Relaxed surfaces of Sr2GaTaO6 (I4/m)

Miller indices refer to the conventional cell with roughly a = 5.6 Å, c = 7.9 Å. A slab's termination, or an adsorbate's site, needn't be the most stable one. Unless it was free, the lattice is the bulk crystal's, which may come from another functional.

A (211) slab (5 Ga, 30 O, 10 Sr and 5 Ta atoms), relaxed in r2SCAN with the first 20 atoms held:
50
Lattice="5.5833 0 0 -2.7262 9.252 0 0 0 27.4629" pbc="T T F"
Sr 0.022 3.363 11.457
O 2.66 3.503 11.523
O 1.449 7.987 11.457
O -1.341 7.896 11.655
Ga 0 0 12.05
O 4.199 1.356 12.446
O 1.408 1.265 12.644
O 0.197 5.749 12.578
Sr 2.835 5.889 12.644
Ta 2.813 2.527 13.237
O 4.219 3.789 13.83
Sr 0.065 8.416 13.83
O 2.703 8.557 13.896
O 1.428 3.698 14.028
Ga 0.044 5.054 14.424
O -1.341 6.41 14.819
O 2.967 1.551 14.951
Sr 0.022 1.691 15.017
O 1.452 6.318 15.017
Ta 2.857 7.581 15.61
O -0.167 3.027 6.608
O 5.089 0.516 8.023
Ta -0.027 2.33 8.219
O 1.593 2.931 9.041
Sr 2.881 7.696 9.163
O -0.142 7.845 9.216
O 4.2 3.043 9.315
Ga 2.784 4.235 9.78
O 1.46 5.583 10.009
Sr 2.877 0.876 10.137
O 0.233 0.8 10.249
O -1.459 5.542 10.268
Ta 0.036 6.748 10.721
Sr 2.856 4.165 16.115
O -1.365 8.88 16.209
O -0.135 4.386 16.327
O 1.46 8.713 16.38
Ga 2.83 0.824 16.812
O 4.308 2.06 17.349
O 1.513 2.326 17.268
Sr 0.07 6.805 17.321
O 3.043 6.699 17.453
Ta 0.016 3.385 18.085
Sr 0.079 0.075 18.438
O 2.685 0.072 18.605
O 1.234 4.841 18.66
O 3.985 4.334 18.794
Ga 2.81 5.741 19.092
Sr 2.773 2.256 19.55
O 0.225 2.258 19.635

A (001) slab (3 Ga, 18 O, 6 Sr and 3 Ta atoms), relaxed in r2SCAN with the first 10 atoms held:
30
Lattice="5.5614 0 0 0 5.5614 0 0 0 25.3104" pbc="T T F"
O 0 0 11.667
Sr 2.781 0 11.665
Sr 0 2.781 11.665
O 2.781 2.781 11.663
Ta 0 0 13.647
O 4.017 1.236 13.647
O 1.236 1.545 13.647
Ga 2.781 2.781 13.647
O 4.325 4.017 13.647
O 1.545 4.325 13.647
O 0 0 7.656
O 2.781 2.781 7.69
Sr 2.781 0 7.844
Sr 0 2.781 7.844
Ga 0 0 9.596
O 1.551 1.236 9.681
O 4.325 1.551 9.681
Ta 2.781 2.781 9.672
O 1.236 4.011 9.681
O 4.011 4.325 9.681
O 0 0 15.622
Sr 2.781 0 15.742
Sr 0 2.781 15.742
O 2.781 2.781 15.651
Ga 0 0 17.53
Ta 2.781 2.781 17.525
O 1.405 1.385 17.613
O 4.177 1.405 17.613
O 1.385 4.156 17.613
O 4.156 4.177 17.613

A (110) slab (3 Ga, 18 O, 6 Sr and 3 Ta atoms), relaxed in r2SCAN with the first 10 atoms held:
30
Lattice="5.5833 0 0 -0.0436 5.5831 0 0 0 25.4497" pbc="T T F"
O 1.385 1.396 11.633
Ga 0 0 11.851
O 4.175 1.397 11.851
Ta 2.77 2.792 11.851
O 1.365 4.186 11.851
O 4.155 4.187 12.069
Sr 2.792 0 13.817
O 0.154 0.155 13.817
O 2.616 2.637 13.817
Sr -0.022 2.792 13.817
O 4.156 4.189 7.735
O 4.187 1.387 7.93
O 1.354 4.198 7.93
O 1.378 1.389 8.022
Ga 2.778 2.8 7.991
Ta 5.504 5.547 7.991
Sr 2.767 0.007 9.769
Sr -0.014 2.766 9.769
O 2.913 2.936 9.886
O 5.404 5.447 9.858
O 4.156 4.188 15.597
Ta 0.007 0.007 15.798
O 4.175 1.386 15.782
O 1.353 4.186 15.782
Ga 2.759 2.781 15.867
O 1.381 1.392 15.993
Sr 5.465 2.829 17.588
Sr 2.786 5.487 17.588
O 2.92 2.943 17.791
O 5.401 5.443 17.764

A (103) slab (5 Ga, 30 O, 10 Sr and 5 Ta atoms), relaxed in r2SCAN with the first 16 atoms held:
50
Lattice="5.5614 0 0 -2.7807 9.2358 0 0 0 27.2668" pbc="T T F"
Ga 2.781 4.212 11.81
O 1.236 3.096 12.341
O 0 7.574 12.405
Sr 2.781 7.575 12.407
O 4.017 2.817 12.473
Ta 0 1.701 13.004
O 1.545 0.584 13.534
Sr 0 5.063 13.6
O 2.781 5.064 13.602
O 4.325 0.305 13.667
Ga 0 8.425 14.197
O -1.544 7.309 14.727
O 0 2.55 14.792
Sr 2.781 2.551 14.794
O 1.236 7.03 14.86
Ta 2.781 5.913 15.39
O 2.698 3.621 7.24
Ta 2.837 2.228 8.381
O 4.482 1.384 8.59
O 1.458 1.029 8.71
Sr 2.777 5.701 8.804
O -0.002 5.651 8.894
Ga 0.003 0.02 9.51
O -1.591 7.801 9.948
O 1.291 8.094 9.868
O 2.793 3.245 9.96
Sr 0.011 3.427 10.16
Ta 0 6.712 10.461
O 1.542 5.548 11.064
O 0.023 0.887 11.164
O -1.277 5.32 11.215
Sr 2.799 0.72 11.398
O -1.215 4.819 15.86
O 2.82 0.01 15.994
Sr 5.536 0.059 16.029
O 1.564 4.511 16.021
Ga -0.013 3.445 16.648
O 4.025 2.24 17.05
O 2.767 6.81 17.132
O 1.205 1.925 17.172
Sr 0.023 6.683 17.27
Ta 2.77 0.938 17.873
O -0.011 4.242 18.366
O 1.631 9.123 18.431
Sr 2.73 4.396 18.523
O -1.183 8.689 18.482
Ga 2.82 7.737 18.866
Sr -0.022 2.028 19.369
O 2.695 2.015 19.436
O 2.566 6.336 19.855

A (121) slab (5 Ga, 30 O, 10 Sr and 5 Ta atoms), relaxed in r2SCAN with the first 20 atoms held:
50
Lattice="5.5833 0 0 2.7262 9.252 0 0 0 27.134" pbc="T T F"
Ga 2.77 4.198 11.655
O 4.178 2.934 12.249
Sr 2.748 7.561 12.249
O 5.386 7.421 12.315
O 1.385 3.028 12.446
Ta 5.583 1.672 12.842
O 4.198 0.315 13.238
O 1.405 0.409 13.435
Sr 5.561 5.034 13.435
O 2.924 5.174 13.369
Ga 5.54 8.397 14.029
Sr 2.792 2.507 14.622
O 6.948 7.132 14.622
O 5.43 2.367 14.688
O 4.155 7.226 14.819
Ta 2.77 5.87 15.215
O 1.385 4.514 15.611
O 2.967 0.121 15.742
O 4.175 4.608 15.808
Sr 2.748 9.232 15.808
O 2.827 3.651 7.168
Ta 2.731 2.199 8.245
O 1.264 1.055 8.268
O 4.301 1.293 8.635
Sr 2.698 5.711 8.669
O 5.731 5.724 8.722
Ga 0.028 0.03 9.369
O 4.037 7.895 9.759
O 2.541 3.126 9.867
O 6.928 8.066 9.928
Sr 5.542 3.422 10.019
Ta 5.531 6.7 10.324
O 4.107 5.319 10.795
O 5.79 0.991 10.956
O 6.943 5.441 11.04
Sr 2.786 0.688 11.247
Ga 5.591 3.37 16.479
O 1.325 1.929 16.905
O 2.551 6.639 16.997
O 4.161 2.165 17.089
Sr 5.549 6.579 17.113
Ta 2.819 0.865 17.685
O 4.268 8.638 18.066
O 5.74 4.208 18.173
O 7.1 8.968 18.31
Sr 2.773 4.308 18.367
Ga 2.793 7.641 18.661
Sr 5.635 1.937 19.163
O 2.581 1.868 19.28
O 2.964 6.256 19.694
